Relaxed structures: Fm-3m Ag(100) on F-43m CdS(100)

4 cells of Ag(100) on 2 of CdS(100), with [01-1] along [001]; the film is strained by +1.5% and +1.5% in the plane and −2.2% along its normal. The learned potential PET-MAD placed the film on the substrate, for up to three pairs of terminations. DFT then relaxed up to 6 Å on each side of the interface, with the rest of the substrate held and the rest of the film rigid, and the same atoms of each slab alone.

The interface (Ag24Cd16S16), relaxed in r2SCAN+rVV10:
56
Lattice="4.1451 4.1451 0 -4.1451 4.1451 0 0 0 48" pbc="T T F"
Cd 0.002 8.282 7.316
S -1.817 4.143 7.517
S 1.823 4.144 7.52
Cd -2.072 2.071 9.01
Cd -2.072 6.214 9.007
S 0.001 2.061 10.492
S 0 6.23 10.492
Cd 0 0 11.942
Cd 0 4.145 11.942
S -2.072 4.145 13.407
S 2.072 4.145 13.407
Cd -2.072 2.072 14.873
Cd 2.073 2.073 14.873
S 0 2.072 16.338
S 0 6.218 16.338
Cd 0 0 17.804
Cd 0 4.145 17.804
S -2.072 4.145 19.27
S 2.072 4.145 19.27
Cd -2.072 2.072 20.735
Cd 2.072 2.072 20.735
S 0 2.072 22.201
S 0 6.218 22.201
Cd 0 0 23.666
Cd 0 4.145 23.666
S -2.061 4.147 25.113
S 2.06 4.147 25.113
Cd 2.069 2.075 26.578
Cd 2.069 6.219 26.579
S -0.003 1.817 28.026
S -0.004 6.485 28.024
Cd -0.013 4.152 28.842
Ag -0.014 2.032 30.715
Ag -0.014 6.277 30.713
Ag -2.112 4.155 30.794
Ag 2.086 4.155 30.795
Ag 2.059 2.082 32.737
Ag -0.013 4.156 32.7
Ag 2.06 6.228 32.737
Ag 4.132 4.154 32.755
Ag -0.013 2.09 34.72
Ag -2.079 4.155 34.746
Ag 2.054 4.155 34.746
Ag -0.013 6.22 34.72
Ag 2.06 2.082 36.728
Ag -0.013 4.155 36.728
Ag 4.133 4.155 36.728
Ag 2.06 6.227 36.728
Ag -0.016 2.081 38.736
Ag -2.089 4.153 38.736
Ag 2.056 4.153 38.736
Ag -0.016 6.226 38.736
Ag 2.055 2.082 40.696
Ag -0.017 4.155 40.696
Ag 4.128 4.155 40.696
Ag 2.055 6.227 40.696

The strained slab of Fm-3m Ag(100) alone (Ag24), relaxed in r2SCAN+rVV10:
24
Lattice="4.1451 4.1451 0 -4.1451 4.1451 0 0 0 23.04" pbc="T T F"
Ag -0.015 2.084 6.553
Ag -2.087 4.157 6.553
Ag 2.058 4.157 6.553
Ag -0.015 6.229 6.553
Ag 2.059 2.083 8.513
Ag -0.014 4.155 8.513
Ag 4.131 4.155 8.513
Ag 2.059 6.228 8.513
Ag -0.012 2.082 10.521
Ag -2.085 4.154 10.521
Ag 2.06 4.154 10.521
Ag -0.012 6.227 10.521
Ag 2.062 2.082 12.519
Ag -0.01 4.154 12.519
Ag 4.135 4.154 12.519
Ag 2.062 6.227 12.519
Ag -0.014 2.08 14.528
Ag -2.087 4.153 14.528
Ag 2.058 4.153 14.528
Ag -0.014 6.226 14.528
Ag 2.058 2.082 16.487
Ag -0.015 4.155 16.487
Ag 4.13 4.155 16.487
Ag 2.058 6.227 16.487

The interface (Ag24Cd16S16), relaxed in r2SCAN+rVV10:
56
Lattice="4.1451 4.1451 0 -4.1451 4.1451 0 0 0 48" pbc="T T F"
S 1.972 4.136 6.685
Cd 2.097 2.537 8.444
Cd 2.101 5.748 8.432
S 0.008 2.068 9.847
S 0.016 6.221 9.843
Cd -4.126 4.144 11.32
Cd -0.021 4.146 11.315
S -2.072 4.145 12.773
S 2.072 4.145 12.773
Cd -2.072 2.072 14.239
Cd 2.073 2.073 14.239
S 0 2.072 15.704
S 0 6.218 15.704
Cd 0 0 17.17
Cd 0 4.145 17.17
S -2.072 4.145 18.635
S 2.072 4.145 18.635
Cd -2.072 2.072 20.101
Cd 2.072 2.072 20.101
S 0 2.072 21.566
S 0 6.218 21.566
Cd 0 0 23.032
Cd 0 4.145 23.032
S -2.072 4.145 24.497
S 2.072 4.145 24.497
Cd -2.076 6.185 25.932
Cd -2.077 2.105 25.973
S 0.026 2.098 27.405
S -0.034 6.241 27.407
Cd 0.461 4.197 28.837
Cd 3.678 4.199 28.833
S -2.079 3.644 29.896
Ag 2.066 5.341 31.044
Ag -2.087 5.658 31.4
Ag -0.026 3.428 31.477
Ag 0.004 7.567 31.473
Ag -0.04 1.379 33.396
Ag -2.084 3.43 33.421
Ag 2.062 3.483 33.359
Ag 0.018 5.526 33.397
Ag -0.002 3.454 35.372
Ag -2.083 5.53 35.37
Ag 2.062 5.519 35.392
Ag -0.019 7.599 35.373
Ag -0.01 1.38 37.364
Ag -2.083 3.453 37.364
Ag 2.062 3.453 37.364
Ag -0.01 5.525 37.364
Ag -0.014 3.451 39.373
Ag -2.087 5.524 39.373
Ag 2.058 5.524 39.373
Ag -0.014 7.596 39.373
Ag -0.015 1.38 41.332
Ag -2.088 3.453 41.332
Ag 2.058 3.453 41.332
Ag -0.015 5.525 41.332
